Relaxed structures: F-43m CdS(100) on C2/m Ga4GeO8(001)

4 cells of CdS(100) on 4 of Ga4GeO8(001), with [010] along [010]; the film is strained by +3.9% and +2.6% in the plane and −5.5% along its normal. The learned potential PET-MAD placed the film on the substrate, for up to three pairs of terminations. DFT then relaxed up to 6 Å on each side of the interface, with the rest of the substrate held and the rest of the film rigid, and the same atoms of each slab alone.

The interface (32 Cd, 48 Ga, 12 Ge, 96 O and 32 S atoms), relaxed in r2SCAN+rVV10:
220
Lattice="-6.0142 0 0 0 -12.1829 0 0 0 60.48" pbc="T T F"
O -4.508 -10.882 7.387
O -1.501 -10.882 7.387
O -6.012 -4.791 7.387
O -3.004 -4.791 7.387
O -4.51 -7.479 8.092
O -1.503 -7.479 8.092
O -6.013 -1.388 8.092
O -3.006 -1.388 8.092
Ga -6.013 -6.34 8.3
Ga -3.006 -6.34 8.3
Ga -4.51 -0.248 8.3
Ga -1.502 -0.248 8.3
Ga -4.51 -9.4 8.412
Ga -1.503 -9.4 8.412
Ga -6.014 -3.309 8.412
Ga -3.006 -3.309 8.412
O -3.007 -9.536 9.473
O 0 -9.536 9.473
O -4.51 -3.444 9.473
O -1.503 -3.444 9.473
O -4.511 -11.796 10.145
O -1.504 -11.796 10.145
O -3.008 -5.704 10.145
O -0.001 -5.704 10.145
Ge -3.007 -10.788 10.893
Ge 0 -10.788 10.893
Ge -4.511 -4.696 10.893
Ge -1.504 -4.696 10.893
O -4.511 -9.745 11.502
O -1.504 -9.745 11.502
O -3.007 -3.654 11.502
O 0 -3.654 11.502
O -3.007 -11.597 12.554
O 0 -11.597 12.554
O -4.511 -5.506 12.554
O -1.504 -5.506 12.554
Ga -4.511 -8.833 13.061
Ga -1.504 -8.833 13.061
Ga -3.007 -2.742 13.061
Ga 0 -2.742 13.061
O -3.007 -7.819 13.239
O 0 -7.819 13.239
O -4.511 -1.728 13.239
O -1.504 -1.728 13.239
Ga -4.511 -12.016 13.671
Ga -1.504 -12.016 13.671
Ga -3.007 -5.924 13.671
Ga 0 -5.924 13.671
O -4.511 -10.098 14.446
O -1.504 -10.098 14.446
O -3.007 -4.006 14.446
O 0 -4.006 14.446
O -4.511 -6.139 15.029
O -1.504 -6.139 15.029
O -3.007 -0.048 15.029
O 0 -0.048 15.029
Ga -3.007 -10.313 15.803
Ga 0 -10.313 15.803
Ga -4.511 -4.221 15.803
Ga -1.504 -4.221 15.803
O -3.007 -8.418 16.236
O 0 -8.418 16.236
O -4.511 -2.326 16.236
O -1.504 -2.326 16.236
Ga -4.511 -7.403 16.414
Ga -1.504 -7.403 16.414
Ga -3.007 -1.312 16.414
Ga 0 -1.312 16.414
O -4.511 -10.731 16.921
O -1.504 -10.731 16.921
O -3.007 -4.64 16.921
O 0 -4.64 16.921
O -4.511 -6.533 18.04
O -1.504 -6.533 18.04
O -3.007 -0.442 18.04
O 0 -0.442 18.04
Ge -4.511 -11.504 18.581
Ge -1.504 -11.504 18.581
Ge -3.007 -5.412 18.581
Ge 0 -5.412 18.581
O -3.007 -10.383 19.122
O 0 -10.383 19.122
O -4.511 -4.292 19.122
O -1.504 -4.292 19.122
O -3.007 -6.185 20.242
O 0 -6.185 20.242
O -4.511 -0.093 20.242
O -1.504 -0.093 20.242
Ga -3.007 -9.513 20.748
Ga 0 -9.513 20.748
Ga -4.511 -3.421 20.748
Ga -1.504 -3.421 20.748
O -4.511 -8.498 20.927
O -1.504 -8.498 20.927
O -3.007 -2.407 20.927
O 0 -2.407 20.927
Ga -4.511 -6.603 21.359
Ga -1.504 -6.603 21.359
Ga -3.007 -0.512 21.359
Ga 0 -0.512 21.359
O -3.007 -10.777 22.133
O 0 -10.777 22.133
O -4.511 -4.685 22.133
O -1.504 -4.685 22.133
O -3.007 -6.818 22.717
O 0 -6.818 22.717
O -4.511 -0.727 22.717
O -1.504 -0.727 22.717
Ga -4.511 -10.992 23.491
Ga -1.504 -10.992 23.491
Ga -3.007 -4.9 23.491
Ga 0 -4.9 23.491
O -4.511 -9.097 23.923
O -1.504 -9.097 23.923
O -3.007 -3.005 23.923
O 0 -3.005 23.923
Ga -3.007 -8.083 24.102
Ga 0 -8.083 24.102
Ga -4.511 -1.991 24.102
Ga -1.504 -1.991 24.102
O -3.005 -11.356 24.625
O -0.007 -11.349 24.626
O -4.507 -5.3 24.625
O -1.502 -5.321 24.614
O -6.011 -7.218 25.705
O -2.993 -7.223 25.715
O -4.525 -1.066 25.675
O -1.501 -1.084 25.692
Ge -6.01 -12.154 26.261
Ge -3.027 -12.157 26.259
Ge -4.505 -6.106 26.265
Ge -1.491 -6.135 26.283
O -1.513 -11.152 26.949
O -4.519 -11.093 26.899
O -2.961 -5.062 26.883
O -0.034 -5.055 26.868
O -4.51 -7.091 27.824
O -5.999 -0.959 27.85
O -3.054 -0.998 27.801
O -1.455 -7.093 27.939
O -4.525 -3.192 28.357
Ga -0.014 -4.197 28.537
Ga -4.527 -10.275 28.627
Ga -3.007 -4.19 28.555
Ga -1.511 -10.42 28.699
O -2.962 -9.301 28.788
O -0.067 -9.312 28.825
Ga -1.532 -1.221 28.774
Ga -3.024 -7.324 28.92
O -1.502 -3.102 28.881
Ga -4.516 -1.253 28.946
Ga -5.935 -7.27 29.032
O -4.517 -11.7 29.749
O -2.933 -5.588 29.719
O -5.979 -5.507 29.78
O -1.591 -11.897 29.871
S -4.501 -7.884 30.875
S -4.012 -2.241 30.994
Cd -4.357 -5.403 31.356
Cd -3.189 -12.008 31.509
Cd -5.892 -2.523 32.538
Cd -5.865 -9.035 32.605
S -1.67 -7.587 33.28
S -4.401 -10.806 33.445
S -1.707 -1.243 33.428
S -4.734 -4.5 33.615
Cd -3.004 -9.078 34.802
Cd -0.21 -6.21 34.811
Cd -2.998 -2.997 34.798
Cd -0.043 -12.145 34.873
S -1.571 -10.653 36.206
S -4.578 -7.607 36.206
S -1.571 -4.561 36.206
S -4.578 -1.516 36.206
Cd -3.075 -12.176 37.591
Cd -0.068 -9.13 37.591
Cd -3.075 -6.084 37.591
Cd -0.068 -3.038 37.591
S -4.578 -10.653 38.977
S -1.571 -7.607 38.977
S -4.578 -4.561 38.977
S -1.571 -1.516 38.977
Cd -0.068 -12.176 40.362
Cd -3.075 -9.13 40.362
Cd -0.068 -6.084 40.362
Cd -3.075 -3.038 40.362
S -1.571 -10.653 41.747
S -4.578 -7.607 41.747
S -1.571 -4.561 41.747
S -4.578 -1.516 41.747
Cd -3.075 -12.176 43.133
Cd -0.068 -9.13 43.133
Cd -3.075 -6.084 43.133
Cd -0.068 -3.038 43.133
S -4.578 -10.653 44.518
S -1.571 -7.607 44.518
S -4.578 -4.561 44.518
S -1.571 -1.516 44.518
Cd -0.068 -12.176 45.903
Cd -3.075 -9.13 45.903
Cd -0.068 -6.084 45.903
Cd -3.075 -3.038 45.903
S -1.571 -10.653 47.289
S -4.578 -7.607 47.289
S -1.571 -4.561 47.289
S -4.578 -1.516 47.289
Cd -0.058 -9.109 48.656
Cd -3.094 -6.102 48.669
Cd -0.058 -3.017 48.656
Cd -3.094 -0.011 48.669
S -4.576 -10.637 50.051
S -1.558 -7.597 50.065
S -4.576 -4.546 50.051
S -1.558 -1.505 50.065
Cd -0.403 -11.794 51.372
Cd -2.702 -9.461 51.366
Cd -0.403 -5.702 51.372
Cd -2.702 -3.369 51.366
S -1.656 -10.725 53.095
S -1.656 -4.634 53.095

The strained slab of F-43m CdS(100) alone (32 Cd and 32 S atoms), relaxed in r2SCAN+rVV10:
64
Lattice="-6.0142 0 0 0 -12.1829 0 0 0 35.84" pbc="T T F"
S -4.552 -7.63 6.571
S -4.552 -1.539 6.57
Cd -5.732 -8.768 8.3
Cd -3.435 -6.435 8.303
Cd -5.731 -2.677 8.3
Cd -3.435 -0.344 8.303
S -4.582 -10.651 9.604
S -1.572 -7.602 9.617
S -4.582 -4.56 9.604
S -1.572 -1.51 9.617
Cd -0.082 -12.157 11.011
Cd -3.058 -9.15 11.005
Cd -0.082 -6.065 11.011
Cd -3.058 -3.059 11.005
S -1.569 -10.65 12.381
S -4.576 -7.605 12.381
S -1.569 -4.559 12.381
S -4.576 -1.513 12.381
Cd -3.072 -12.173 13.766
Cd -0.065 -9.127 13.766
Cd -3.072 -6.082 13.766
Cd -0.065 -3.036 13.766
S -4.576 -10.65 15.151
S -1.569 -7.605 15.151
S -4.576 -4.559 15.151
S -1.569 -1.513 15.151
Cd -0.065 -12.173 16.537
Cd -3.072 -9.127 16.537
Cd -0.065 -6.082 16.537
Cd -3.072 -3.036 16.537
S -1.569 -10.65 17.922
S -4.576 -7.605 17.922
S -1.569 -4.559 17.922
S -4.576 -1.513 17.922
Cd -3.072 -12.173 19.308
Cd -0.065 -9.127 19.308
Cd -3.072 -6.082 19.308
Cd -0.065 -3.036 19.308
S -4.576 -10.65 20.693
S -1.569 -7.605 20.693
S -4.576 -4.559 20.693
S -1.569 -1.513 20.693
Cd -0.065 -12.173 22.078
Cd -3.072 -9.127 22.078
Cd -0.065 -6.082 22.078
Cd -3.072 -3.036 22.078
S -1.569 -10.65 23.464
S -4.576 -7.605 23.464
S -1.569 -4.559 23.464
S -4.576 -1.513 23.464
Cd -0.056 -9.106 24.831
Cd -3.092 -6.1 24.844
Cd -0.056 -3.015 24.831
Cd -3.092 -0.008 24.844
S -4.574 -10.635 26.226
S -1.555 -7.594 26.24
S -4.574 -4.543 26.226
S -1.555 -1.503 26.24
Cd -0.401 -11.791 27.547
Cd -2.7 -9.458 27.541
Cd -0.401 -5.7 27.547
Cd -2.7 -3.367 27.541
S -1.654 -10.723 29.27
S -1.654 -4.631 29.27

The interface (32 Cd, 48 Ga, 12 Ge, 96 O and 32 S atoms), relaxed in r2SCAN+rVV10:
220
Lattice="-6.0142 0 0 0 -12.1829 0 0 0 57.6" pbc="T T F"
O -4.508 -10.882 6.599
O -1.501 -10.882 6.599
O -6.012 -4.791 6.599
O -3.004 -4.791 6.599
O -4.51 -7.479 7.304
O -1.503 -7.479 7.304
O -6.013 -1.388 7.304
O -3.006 -1.388 7.304
Ga -6.013 -6.34 7.512
Ga -3.006 -6.34 7.512
Ga -4.51 -0.248 7.512
Ga -1.502 -0.248 7.512
Ga -4.51 -9.4 7.624
Ga -1.503 -9.4 7.624
Ga -6.014 -3.309 7.624
Ga -3.006 -3.309 7.624
O -3.007 -9.536 8.685
O 0 -9.536 8.685
O -4.51 -3.444 8.685
O -1.503 -3.444 8.685
O -4.511 -11.796 9.357
O -1.504 -11.796 9.357
O -3.008 -5.704 9.357
O -0.001 -5.704 9.357
Ge -3.007 -10.788 10.105
Ge 0 -10.788 10.105
Ge -4.511 -4.696 10.105
Ge -1.504 -4.696 10.105
O -4.511 -9.745 10.714
O -1.504 -9.745 10.714
O -3.007 -3.654 10.714
O 0 -3.654 10.714
O -3.007 -11.597 11.766
O 0 -11.597 11.766
O -4.511 -5.506 11.766
O -1.504 -5.506 11.766
Ga -4.511 -8.833 12.273
Ga -1.504 -8.833 12.273
Ga -3.007 -2.742 12.273
Ga 0 -2.742 12.273
O -3.007 -7.819 12.451
O 0 -7.819 12.451
O -4.511 -1.728 12.451
O -1.504 -1.728 12.451
Ga -4.511 -12.016 12.883
Ga -1.504 -12.016 12.883
Ga -3.007 -5.924 12.883
Ga 0 -5.924 12.883
O -4.511 -10.098 13.658
O -1.504 -10.098 13.658
O -3.007 -4.006 13.658
O 0 -4.006 13.658
O -4.511 -6.139 14.241
O -1.504 -6.139 14.241
O -3.007 -0.048 14.241
O 0 -0.048 14.241
Ga -3.007 -10.313 15.015
Ga 0 -10.313 15.015
Ga -4.511 -4.221 15.015
Ga -1.504 -4.221 15.015
O -3.007 -8.418 15.448
O 0 -8.418 15.448
O -4.511 -2.326 15.448
O -1.504 -2.326 15.448
Ga -4.511 -7.403 15.626
Ga -1.504 -7.403 15.626
Ga -3.007 -1.312 15.626
Ga 0 -1.312 15.626
O -4.511 -10.731 16.133
O -1.504 -10.731 16.133
O -3.007 -4.64 16.133
O 0 -4.64 16.133
O -4.511 -6.533 17.252
O -1.504 -6.533 17.252
O -3.007 -0.442 17.252
O 0 -0.442 17.252
Ge -4.511 -11.504 17.793
Ge -1.504 -11.504 17.793
Ge -3.007 -5.412 17.793
Ge 0 -5.412 17.793
O -3.007 -10.383 18.334
O 0 -10.383 18.334
O -4.511 -4.292 18.334
O -1.504 -4.292 18.334
O -3.007 -6.185 19.454
O 0 -6.185 19.454
O -4.511 -0.093 19.454
O -1.504 -0.093 19.454
Ga -3.007 -9.513 19.96
Ga 0 -9.513 19.96
Ga -4.511 -3.421 19.96
Ga -1.504 -3.421 19.96
O -4.511 -8.498 20.139
O -1.504 -8.498 20.139
O -3.007 -2.407 20.139
O 0 -2.407 20.139
Ga -4.511 -6.603 20.571
Ga -1.504 -6.603 20.571
Ga -3.007 -0.512 20.571
Ga 0 -0.512 20.571
O -3.007 -10.777 21.345
O 0 -10.777 21.345
O -4.511 -4.685 21.345
O -1.504 -4.685 21.345
O -3.007 -6.818 21.929
O 0 -6.818 21.929
O -4.511 -0.727 21.929
O -1.504 -0.727 21.929
Ga -4.511 -10.992 22.703
Ga -1.504 -10.992 22.703
Ga -3.007 -4.9 22.703
Ga 0 -4.9 22.703
O -4.511 -9.097 23.135
O -1.504 -9.097 23.135
O -3.007 -3.005 23.135
O 0 -3.005 23.135
Ga -3.007 -8.083 23.314
Ga 0 -8.083 23.314
Ga -4.511 -1.991 23.314
Ga -1.504 -1.991 23.314
O -3.01 -11.321 23.863
O 0 -11.328 23.857
O -1.517 -5.256 23.876
O -4.495 -5.249 23.875
O -4.515 -1.051 24.847
O -3.006 -7.191 24.914
O -6.006 -7.146 24.863
O -1.507 -1.06 24.86
Ge -4.51 -6.103 25.51
Ge -1.496 -6.113 25.514
Ge -6.009 -0.014 25.468
Ge -3.021 -0.006 25.471
O -4.525 -11.207 26.231
O -1.495 -11.196 26.18
O -0.002 -5.054 26.154
O -3.007 -5.17 26.345
O -6.003 -1.28 26.893
O -3.038 -1.22 26.896
O -4.592 -7.292 26.992
O -1.399 -7.33 26.979
Ga -2.997 -7.585 27.824
Ga -1.483 -10.493 27.939
Ga -0.018 -4.281 27.864
Ga -1.52 -1.442 27.888
Ga -4.521 -1.404 28.005
Ga -4.506 -10.562 28.073
O -3.004 -9.443 28.113
O -5.997 -9.444 28.228
Ga -5.989 -7.453 28.235
O -4.493 -3.299 28.191
O -1.562 -3.301 28.212
Ga -3.044 -4.506 28.298
O -1.5 -12.071 28.846
O -0.052 -5.724 28.933
O -4.493 -12.095 29.01
O -2.984 -6.205 29.02
Cd -1.446 -5.942 30.741
S -5.889 -7.802 30.979
Cd -1.466 -12.097 31.056
S -3.079 -4.191 31.154
S -5.858 -1.681 31.188
S -3.121 -10.387 31.313
Cd -4.462 -6.03 32.31
Cd -4.483 -12.158 32.506
Cd -1.468 -9.043 32.635
Cd -1.411 -2.994 32.672
S -3.006 -7.464 33.901
S -5.915 -4.599 33.92
S -5.97 -10.61 33.953
S -2.962 -1.444 33.97
Cd -1.459 -12.117 35.314
Cd -4.466 -9.072 35.314
Cd -1.459 -6.026 35.314
Cd -4.466 -2.98 35.314
S -2.963 -10.595 36.7
S -5.97 -7.549 36.7
S -2.963 -4.503 36.7
S -5.97 -1.457 36.7
Cd -4.466 -12.117 38.085
Cd -1.459 -9.072 38.085
Cd -4.466 -6.026 38.085
Cd -1.459 -2.98 38.085
S -5.97 -10.595 39.47
S -2.963 -7.549 39.47
S -5.97 -4.503 39.47
S -2.963 -1.457 39.47
Cd -1.459 -12.117 40.856
Cd -4.466 -9.072 40.856
Cd -1.459 -6.026 40.856
Cd -4.466 -2.98 40.856
S -2.963 -10.595 42.241
S -5.97 -7.549 42.241
S -2.963 -4.503 42.241
S -5.97 -1.457 42.241
Cd -4.466 -12.117 43.626
Cd -1.459 -9.072 43.626
Cd -4.466 -6.026 43.626
Cd -1.459 -2.98 43.626
S -5.97 -10.595 45.012
S -2.963 -7.549 45.012
S -5.97 -4.503 45.012
S -2.963 -1.457 45.012
Cd -1.459 -12.117 46.397
Cd -4.466 -9.072 46.397
Cd -1.459 -6.026 46.397
Cd -4.466 -2.98 46.397
S -2.971 -10.585 47.77
S -5.956 -7.553 47.77
S -2.971 -4.494 47.77
S -5.956 -1.461 47.77
Cd -4.468 -12.109 49.191
Cd -1.459 -9.066 49.176
Cd -4.468 -6.018 49.191
Cd -1.459 -2.975 49.176
S -0.089 -10.715 50.596
S -2.817 -7.403 50.589
S -0.089 -4.623 50.596
S -2.817 -1.312 50.589
Cd -4.463 -9.055 50.744
Cd -4.463 -2.963 50.744

The strained slab of F-43m CdS(100) alone (32 Cd and 32 S atoms), relaxed in r2SCAN+rVV10:
64
Lattice="-6.0142 0 0 0 -12.1829 0 0 0 33.6" pbc="T T F"
Cd -1.47 -12.148 6.913
Cd -1.47 -6.056 6.915
S -3.109 -10.49 7.059
S -5.839 -7.712 7.056
S -3.108 -4.397 7.062
S -5.837 -1.619 7.054
Cd -4.475 -12.148 8.476
Cd -1.466 -9.1 8.463
Cd -4.476 -6.055 8.476
Cd -1.464 -3.008 8.464
S -5.986 -10.627 9.884
S -2.959 -7.567 9.884
S -5.987 -4.535 9.884
S -2.958 -1.478 9.883
Cd -1.465 -12.143 11.257
Cd -4.473 -9.098 11.257
Cd -1.465 -6.052 11.257
Cd -4.473 -3.006 11.257
S -2.969 -10.62 12.642
S -5.976 -7.575 12.642
S -2.969 -4.529 12.642
S -5.976 -1.483 12.642
Cd -4.473 -12.143 14.027
Cd -1.465 -9.098 14.027
Cd -4.473 -6.052 14.027
Cd -1.465 -3.006 14.027
S -5.976 -10.62 15.413
S -2.969 -7.575 15.413
S -5.976 -4.529 15.413
S -2.969 -1.483 15.413
Cd -1.465 -12.143 16.798
Cd -4.473 -9.098 16.798
Cd -1.465 -6.052 16.798
Cd -4.473 -3.006 16.798
S -2.969 -10.62 18.183
S -5.976 -7.575 18.183
S -2.969 -4.529 18.183
S -5.976 -1.483 18.183
Cd -4.473 -12.143 19.569
Cd -1.465 -9.098 19.569
Cd -4.473 -6.052 19.569
Cd -1.465 -3.006 19.569
S -5.976 -10.62 20.954
S -2.969 -7.575 20.954
S -5.976 -4.529 20.954
S -2.969 -1.483 20.954
Cd -1.465 -12.143 22.34
Cd -4.473 -9.098 22.34
Cd -1.465 -6.052 22.34
Cd -4.473 -3.006 22.34
S -2.977 -10.611 23.712
S -5.962 -7.579 23.713
S -2.977 -4.52 23.712
S -5.962 -1.487 23.713
Cd -4.474 -12.135 25.133
Cd -1.465 -9.092 25.118
Cd -4.474 -6.044 25.133
Cd -1.465 -3.001 25.118
S -0.095 -10.741 26.538
S -2.823 -7.429 26.532
S -0.095 -4.649 26.538
S -2.823 -1.338 26.532
Cd -4.469 -9.081 26.687
Cd -4.469 -2.99 26.687
